Relaxed surfaces of AsPd6S (Pmc21)

Miller indices refer to the conventional cell with roughly a = 7.4 Å, b = 5.4 Å, c = 6.3 Å. A slab's termination, or an adsorbate's site, needn't be the most stable one. Unless it was free, the lattice is the bulk crystal's, which may come from another functional.

A (001) slab (8 As, 48 Pd and 8 S atoms), relaxed in RPBE with the first 34 atoms held:
64
Lattice="5.5811 0 0 0 15.1659 0 0 0 26.7466" pbc="T T F"
Pd 2.356 0 10.257
Pd 2.356 7.583 10.257
Pd 4.767 1.434 11.468
Pd 4.767 6.149 11.468
Pd 4.767 9.017 11.468
Pd 4.767 13.732 11.468
S 3.85 3.791 11.605
S 3.85 11.374 11.605
Pd 1.972 2.282 11.876
Pd 1.972 5.301 11.876
Pd 1.972 9.865 11.876
Pd 1.972 12.884 11.876
As 0.981 0 12.442
As 0.981 7.583 12.442
Pd 5.49 3.791 13.222
Pd 5.49 11.374 13.222
Pd 3.225 0 13.373
Pd 3.225 7.583 13.373
Pd 0.814 1.434 14.585
Pd 0.814 6.149 14.585
Pd 0.814 9.017 14.585
Pd 0.814 13.732 14.585
S 1.731 3.791 14.721
S 1.731 11.374 14.721
Pd 3.609 2.282 14.993
Pd 3.609 5.301 14.993
Pd 3.609 9.865 14.993
Pd 3.609 12.884 14.993
As 4.6 0 15.559
As 4.6 7.583 15.559
Pd 0.092 3.791 16.338
Pd 0.092 11.374 16.338
Pd 2.356 0 16.49
Pd 2.356 7.583 16.49
Pd 2.739 0 7.387
S 1.618 3.809 8.317
S 1.618 11.356 8.317
Pd 0.693 1.534 8.617
Pd 0.687 6.073 8.646
Pd 0.687 9.093 8.646
Pd 0.693 13.632 8.617
As 4.464 0 9.048
Pd 3.422 2.373 8.959
Pd 3.417 5.282 8.95
Pd 3.417 9.884 8.95
Pd 3.422 12.793 8.959
As 4.468 7.583 9.159
Pd 0.062 3.798 10.108
Pd 0.062 11.368 10.108
Pd 5.489 6.209 17.481
Pd 5.489 8.957 17.481
Pd 4.97 1.366 17.672
Pd 4.97 13.8 17.672
Pd 2.687 5.226 17.891
Pd 2.687 9.94 17.891
Pd 2.114 2.296 18.033
Pd 2.114 12.87 18.033
S 4.163 3.515 18.188
S 4.163 11.651 18.188
As 1.25 0 18.693
As 1.349 7.583 18.904
Pd 3.704 7.583 19.135
Pd 0.46 4.179 19.243
Pd 0.46 10.986 19.243

A (001) slab (8 As, 48 Pd and 8 S atoms), relaxed in RPBE with the first 45 atoms held:
64
Lattice="5.5811 0 0 0 15.1659 0 0 0 26.7466" pbc="T T F"
Pd 2.739 0 6.137
S 1.618 3.809 7.067
S 1.618 11.356 7.067
Pd 0.693 1.534 7.367
Pd 0.687 6.073 7.396
Pd 0.687 9.093 7.396
Pd 0.693 13.632 7.367
Pd 3.422 2.373 7.709
Pd 3.417 5.282 7.7
Pd 3.417 9.884 7.7
Pd 3.422 12.793 7.709
As 4.464 0 7.798
As 4.468 7.583 7.909
Pd 0.062 3.798 8.858
Pd 0.062 11.368 8.858
Pd 2.356 0 9.007
Pd 2.356 7.583 9.007
Pd 4.767 1.434 10.218
Pd 4.767 6.149 10.218
Pd 4.767 9.017 10.218
Pd 4.767 13.732 10.218
S 3.85 3.791 10.355
S 3.85 11.374 10.355
Pd 1.972 2.282 10.626
Pd 1.972 5.301 10.626
Pd 1.972 9.865 10.626
Pd 1.972 12.884 10.626
As 0.981 0 11.192
As 0.981 7.583 11.192
Pd 5.49 3.791 11.972
Pd 5.49 11.374 11.972
Pd 3.225 0 12.123
Pd 3.225 7.583 12.123
Pd 0.814 1.434 13.335
Pd 0.814 6.149 13.335
Pd 0.814 9.017 13.335
Pd 0.814 13.732 13.335
S 1.731 3.791 13.471
S 1.731 11.374 13.471
Pd 3.609 2.282 13.743
Pd 3.609 5.301 13.743
Pd 3.609 9.865 13.743
Pd 3.609 12.884 13.743
As 4.6 0 14.309
As 4.6 7.583 14.309
Pd 0.12 3.689 15.14
Pd 0.12 11.477 15.14
Pd 2.357 0 15.215
Pd 2.321 7.583 15.23
Pd 5.496 6.188 16.189
Pd 5.496 8.978 16.189
Pd 4.946 1.346 16.464
Pd 4.946 13.82 16.464
Pd 2.721 5.199 16.592
Pd 2.721 9.967 16.592
Pd 2.12 2.281 16.798
Pd 2.12 12.885 16.798
S 4.188 3.503 17.004
S 4.188 11.663 17.004
As 1.262 0 17.441
As 1.32 7.583 17.632
Pd 3.686 7.583 17.816
Pd 0.507 4.22 18.001
Pd 0.507 10.946 18.001

A (001) slab (8 As, 48 Pd and 8 S atoms), relaxed in RPBE with the first 47 atoms held:
64
Lattice="5.5811 0 0 0 15.1659 0 0 0 26.7466" pbc="T T F"
Pd 0.46 4.179 6.253
Pd 0.46 10.986 6.253
Pd 3.704 7.583 6.362
As 1.349 7.583 6.593
As 1.25 0 6.803
S 4.163 3.515 7.309
S 4.163 11.651 7.309
Pd 2.114 2.296 7.463
Pd 2.114 12.87 7.463
Pd 2.687 5.226 7.605
Pd 2.687 9.94 7.605
Pd 4.97 1.366 7.824
Pd 4.97 13.8 7.824
Pd 5.489 6.209 8.016
Pd 5.489 8.957 8.016
Pd 2.356 0 9.007
Pd 2.356 7.583 9.007
Pd 0.092 3.791 9.158
Pd 0.092 11.374 9.158
As 4.6 0 9.938
As 4.6 7.583 9.938
Pd 3.609 2.282 10.504
Pd 3.609 5.301 10.504
Pd 3.609 9.865 10.504
Pd 3.609 12.884 10.504
S 1.731 3.791 10.775
S 1.731 11.374 10.775
Pd 0.814 1.434 10.912
Pd 0.814 6.149 10.912
Pd 0.814 9.017 10.912
Pd 0.814 13.732 10.912
Pd 3.225 0 12.123
Pd 3.225 7.583 12.123
Pd 5.49 3.791 12.275
Pd 5.49 11.374 12.275
As 0.981 0 13.055
As 0.981 7.583 13.055
Pd 1.972 2.282 13.621
Pd 1.972 5.301 13.621
Pd 1.972 9.865 13.621
Pd 1.972 12.884 13.621
S 3.85 3.791 13.892
S 3.85 11.374 13.892
Pd 4.767 1.434 14.029
Pd 4.767 6.149 14.029
Pd 4.767 9.017 14.029
Pd 4.767 13.732 14.029
Pd 2.451 0 15.161
Pd 2.39 7.583 15.155
Pd 0.067 3.801 15.378
Pd 0.067 11.365 15.378
As 4.46 7.583 16.365
As 4.477 0 16.517
Pd 3.449 2.367 16.544
Pd 3.432 5.289 16.535
Pd 3.432 9.877 16.535
Pd 3.449 12.799 16.544
Pd 0.734 1.525 16.805
Pd 0.716 6.091 16.801
Pd 0.716 9.075 16.801
Pd 0.734 13.641 16.805
S 1.634 3.812 17.158
S 1.634 11.354 17.158
Pd 2.711 0 18.111

A (001) slab with H added as an adsorbate (8 As, 1 H, 48 Pd and 8 S atoms), relaxed in RPBE with the first 47 atoms held:
65
Lattice="5.5811 0 0 0 15.1659 0 0 0 26.7466" pbc="T T F"
Pd 0.46 4.179 6.253
Pd 0.46 10.986 6.253
Pd 3.704 7.583 6.362
As 1.349 7.583 6.593
As 1.25 0 6.803
S 4.163 3.515 7.309
S 4.163 11.651 7.309
Pd 2.114 2.296 7.463
Pd 2.114 12.87 7.463
Pd 2.687 5.226 7.605
Pd 2.687 9.94 7.605
Pd 4.97 1.366 7.824
Pd 4.97 13.8 7.824
Pd 5.489 6.209 8.016
Pd 5.489 8.957 8.016
Pd 2.356 0 9.007
Pd 2.356 7.583 9.007
Pd 0.092 3.791 9.158
Pd 0.092 11.374 9.158
As 4.6 0 9.938
As 4.6 7.583 9.938
Pd 3.609 2.282 10.504
Pd 3.609 5.301 10.504
Pd 3.609 9.865 10.504
Pd 3.609 12.884 10.504
S 1.731 3.791 10.775
S 1.731 11.374 10.775
Pd 0.814 1.434 10.912
Pd 0.814 6.149 10.912
Pd 0.814 9.017 10.912
Pd 0.814 13.732 10.912
Pd 3.225 0 12.123
Pd 3.225 7.583 12.123
Pd 5.49 3.791 12.275
Pd 5.49 11.374 12.275
As 0.981 0 13.055
As 0.981 7.583 13.055
Pd 1.972 2.282 13.621
Pd 1.972 5.301 13.621
Pd 1.972 9.865 13.621
Pd 1.972 12.884 13.621
S 3.85 3.791 13.892
S 3.85 11.374 13.892
Pd 4.767 1.434 14.029
Pd 4.767 6.149 14.029
Pd 4.767 9.017 14.029
Pd 4.767 13.732 14.029
Pd 2.443 0 15.157
Pd 2.353 7.583 15.158
Pd 0.059 3.855 15.413
Pd 0.059 11.311 15.413
As 4.512 7.583 16.252
As 4.479 0 16.504
Pd 3.444 2.361 16.524
Pd 3.445 12.805 16.526
Pd 3.445 5.324 16.558
Pd 3.445 9.842 16.559
Pd 0.728 1.541 16.792
Pd 0.729 13.625 16.792
Pd 0.766 6.133 16.986
Pd 0.767 9.032 16.986
S 1.647 3.824 17.15
S 1.647 11.342 17.15
H 1.425 7.583 17.667
Pd 2.7 0.001 18.09

A (001) slab with H added as an adsorbate (8 As, 1 H, 48 Pd and 8 S atoms), relaxed in RPBE with the first 45 atoms held:
65
Lattice="5.5811 0 0 0 15.1659 0 0 0 26.7466" pbc="T T F"
Pd 2.739 0 6.137
S 1.618 3.809 7.067
S 1.618 11.356 7.067
Pd 0.693 1.534 7.367
Pd 0.687 6.073 7.396
Pd 0.687 9.093 7.396
Pd 0.693 13.632 7.367
Pd 3.422 2.373 7.709
Pd 3.417 5.282 7.7
Pd 3.417 9.884 7.7
Pd 3.422 12.793 7.709
As 4.464 0 7.798
As 4.468 7.583 7.909
Pd 0.062 3.798 8.858
Pd 0.062 11.368 8.858
Pd 2.356 0 9.007
Pd 2.356 7.583 9.007
Pd 4.767 1.434 10.218
Pd 4.767 6.149 10.218
Pd 4.767 9.017 10.218
Pd 4.767 13.732 10.218
S 3.85 3.791 10.355
S 3.85 11.374 10.355
Pd 1.972 2.282 10.626
Pd 1.972 5.301 10.626
Pd 1.972 9.865 10.626
Pd 1.972 12.884 10.626
As 0.981 0 11.192
As 0.981 7.583 11.192
Pd 5.49 3.791 11.972
Pd 5.49 11.374 11.972
Pd 3.225 0 12.123
Pd 3.225 7.583 12.123
Pd 0.814 1.434 13.335
Pd 0.814 6.149 13.335
Pd 0.814 9.017 13.335
Pd 0.814 13.732 13.335
S 1.731 3.791 13.471
S 1.731 11.374 13.471
Pd 3.609 2.282 13.743
Pd 3.609 5.301 13.743
Pd 3.609 9.865 13.743
Pd 3.609 12.884 13.743
As 4.6 0 14.309
As 4.6 7.583 14.309
Pd 2.341 0.166 15.179
Pd 0.16 3.597 15.21
Pd 0.1 11.135 15.167
Pd 2.401 7.561 15.292
Pd 5.529 6.215 16.035
Pd 0.252 13.694 16.168
Pd 5.05 1.139 16.539
Pd 2.903 5.058 16.534
Pd 3.449 9.826 16.717
Pd 3.167 13.38 16.826
Pd 2.156 2.317 16.927
Pd 0.598 8.845 16.972
S 4.325 3.299 17.128
S 4.654 11.673 17.271
As 1.568 0.014 17.598
H 1.97 9.773 17.718
Pd 1.338 11.472 17.659
As 1.551 6.751 17.859
Pd 3.864 7.374 17.858
Pd 0.559 4.447 18.041

A (001) slab with H added as an adsorbate (8 As, 1 H, 48 Pd and 8 S atoms), relaxed in RPBE with the first 47 atoms held:
65
Lattice="5.5811 0 0 0 15.1659 0 0 0 26.7466" pbc="T T F"
Pd 0.46 4.179 6.253
Pd 0.46 10.986 6.253
Pd 3.704 7.583 6.362
As 1.349 7.583 6.593
As 1.25 0 6.803
S 4.163 3.515 7.309
S 4.163 11.651 7.309
Pd 2.114 2.296 7.463
Pd 2.114 12.87 7.463
Pd 2.687 5.226 7.605
Pd 2.687 9.94 7.605
Pd 4.97 1.366 7.824
Pd 4.97 13.8 7.824
Pd 5.489 6.209 8.016
Pd 5.489 8.957 8.016
Pd 2.356 0 9.007
Pd 2.356 7.583 9.007
Pd 0.092 3.791 9.158
Pd 0.092 11.374 9.158
As 4.6 0 9.938
As 4.6 7.583 9.938
Pd 3.609 2.282 10.504
Pd 3.609 5.301 10.504
Pd 3.609 9.865 10.504
Pd 3.609 12.884 10.504
S 1.731 3.791 10.775
S 1.731 11.374 10.775
Pd 0.814 1.434 10.912
Pd 0.814 6.149 10.912
Pd 0.814 9.017 10.912
Pd 0.814 13.732 10.912
Pd 3.225 0 12.123
Pd 3.225 7.583 12.123
Pd 5.49 3.791 12.275
Pd 5.49 11.374 12.275
As 0.981 0 13.055
As 0.981 7.583 13.055
Pd 1.972 2.282 13.621
Pd 1.972 5.301 13.621
Pd 1.972 9.865 13.621
Pd 1.972 12.884 13.621
S 3.85 3.791 13.892
S 3.85 11.374 13.892
Pd 4.767 1.434 14.029
Pd 4.767 6.149 14.029
Pd 4.767 9.017 14.029
Pd 4.767 13.732 14.029
Pd 2.427 7.561 15.131
Pd 2.485 0.018 15.15
Pd 0.077 3.81 15.37
Pd 5.521 11.367 15.467
As 4.487 7.53 16.366
Pd 3.456 2.387 16.529
As 4.466 0.05 16.573
Pd 3.466 5.275 16.556
Pd 0.749 9.009 16.731
Pd 3.489 9.744 16.693
Pd 3.493 12.908 16.698
Pd 0.737 13.723 16.731
Pd 0.75 1.552 16.802
Pd 0.77 6.077 16.821
S 1.697 11.334 17.1
S 1.642 3.818 17.159
Pd 2.679 0.061 18.153
H 1.311 11.377 18.406

A (001) slab (8 As, 48 Pd and 8 S atoms), relaxed in RPBE with the first 45 atoms held:
64
Lattice="5.5811 0 0 0 15.1659 0 0 0 26.7466" pbc="T T F"
Pd 2.739 0 6.137
S 1.618 3.809 7.067
S 1.618 11.356 7.067
Pd 0.693 1.534 7.367
Pd 0.687 6.073 7.396
Pd 0.687 9.093 7.396
Pd 0.693 13.632 7.367
Pd 3.422 2.373 7.709
Pd 3.417 5.282 7.7
Pd 3.417 9.884 7.7
Pd 3.422 12.793 7.709
As 4.464 0 7.798
As 4.468 7.583 7.909
Pd 0.062 3.798 8.858
Pd 0.062 11.368 8.858
Pd 2.356 0 9.007
Pd 2.356 7.583 9.007
Pd 4.767 1.434 10.218
Pd 4.767 6.149 10.218
Pd 4.767 9.017 10.218
Pd 4.767 13.732 10.218
S 3.85 3.791 10.355
S 3.85 11.374 10.355
Pd 1.972 2.282 10.626
Pd 1.972 5.301 10.626
Pd 1.972 9.865 10.626
Pd 1.972 12.884 10.626
As 0.981 0 11.192
As 0.981 7.583 11.192
Pd 5.49 3.791 11.972
Pd 5.49 11.374 11.972
Pd 3.225 0 12.123
Pd 3.225 7.583 12.123
Pd 0.814 1.434 13.335
Pd 0.814 6.149 13.335
Pd 0.814 9.017 13.335
Pd 0.814 13.732 13.335
S 1.731 3.791 13.471
S 1.731 11.374 13.471
Pd 3.609 2.282 13.743
Pd 3.609 5.301 13.743
Pd 3.609 9.865 13.743
Pd 3.609 12.884 13.743
As 4.6 0 14.309
As 4.6 7.583 14.309
Pd 2.348 0.156 15.177
Pd 0.173 3.605 15.22
Pd 0.09 11.167 15.154
Pd 2.391 7.557 15.281
Pd 5.539 6.225 16.024
Pd 0.25 13.693 16.184
Pd 5.083 1.152 16.529
Pd 2.95 5.085 16.559
Pd 3.358 9.805 16.674
Pd 3.159 13.294 16.772
Pd 2.192 2.334 16.919
Pd 0.553 8.902 16.87
S 4.367 3.316 17.158
S 4.622 11.577 17.293
As 1.612 0.01 17.568
Pd 1.312 11.43 17.63
As 1.573 6.867 17.807
Pd 3.902 7.411 17.868
Pd 0.606 4.517 18.034

A (102) slab (12 As, 72 Pd and 12 S atoms), relaxed in RPBE with the first 58 atoms held:
96
Lattice="11.1621 0 0 0 16.3969 0 0 0 22.928" pbc="T T F"
Pd 5.183 2.566 6.324
Pd 0.398 10.764 6.324
S 7.037 1.185 6.843
As 4.387 4.825 6.782
S 9.706 9.384 6.843
As 1.194 13.023 6.782
S 1.369 1.33 6.912
Pd 6.978 5.4 6.891
S 4.212 9.528 6.912
Pd 9.765 13.598 6.891
Pd 4.91 7.241 7.012
Pd 0.671 15.439 7.012
Pd 10.679 7.153 7.066
Pd 6.064 15.352 7.066
Pd 3.411 0.279 7.213
Pd 7.763 8.079 7.181
Pd 2.17 8.477 7.213
Pd 8.98 16.278 7.181
Pd 2.27 5.733 7.367
Pd 3.311 13.931 7.367
As 9.256 5.283 7.729
As 7.488 13.481 7.729
Pd 8.281 2.887 7.942
Pd 2.733 3 7.866
Pd 8.463 11.085 7.942
Pd 2.848 11.198 7.866
Pd 0.078 4.017 8.573
Pd 5.503 12.216 8.573
Pd 5.49 1.196 8.773
Pd 11.071 1.196 8.773
Pd 5.54 3.908 8.763
Pd 0.092 9.394 8.773
Pd 5.673 9.394 8.773
Pd 0.041 12.107 8.763
Pd 3.609 7.487 9.444
Pd 9.19 7.487 9.444
Pd 1.972 15.685 9.444
Pd 7.554 15.685 9.444
Pd 0.814 6.547 9.498
Pd 6.395 6.547 9.498
Pd 4.767 14.745 9.498
Pd 10.348 14.745 9.498
Pd 3.225 4.76 10.074
Pd 8.806 4.76 10.074
Pd 2.356 12.959 10.074
Pd 7.937 12.959 10.074
S 3.85 0.581 10.268
S 9.431 0.581 10.268
S 1.731 8.78 10.268
S 7.312 8.78 10.268
Pd 1.972 2.08 10.591
Pd 7.554 2.08 10.591
Pd 3.609 10.279 10.591
Pd 9.19 10.279 10.591
As 0.981 4.406 10.935
As 6.562 4.406 10.935
As 4.6 12.605 10.935
As 10.181 12.605 10.935
Pd 4.73 2.711 11.301
Pd 10.377 2.686 11.317
Pd 0.851 10.909 11.301
Pd 6.366 10.884 11.317
Pd 11.008 8.098 11.633
Pd 5.735 16.297 11.633
Pd 5.511 8.04 11.668
Pd 0.07 16.239 11.668
Pd 7.835 6.474 12.149
Pd 8.908 14.673 12.149
Pd 2.176 6.354 12.212
Pd 3.406 14.552 12.212
Pd 4.871 5.304 12.539
Pd 0.71 13.503 12.539
Pd 10.47 5.26 12.64
Pd 6.273 13.458 12.64
Pd 3.179 1.024 13.027
Pd 8.723 1.04 13.02
Pd 7.808 3.757 12.981
Pd 2.402 9.223 13.027
Pd 8.02 9.239 13.02
Pd 8.935 11.955 12.981
Pd 1.844 3.627 13.13
Pd 3.737 11.826 13.13
S 3.991 7.417 13.381
S 9.568 7.427 13.429
S 1.591 15.616 13.381
S 7.175 15.626 13.429
Pd 6.039 1.754 13.684
As 4.157 3.222 13.737
Pd 10.705 9.952 13.684
As 1.425 11.42 13.737
As 9.989 3.096 13.811
As 6.754 11.294 13.811
Pd 0.439 1.352 13.919
Pd 5.142 9.551 13.919
Pd 0.542 7.338 14.261
Pd 5.039 15.537 14.261
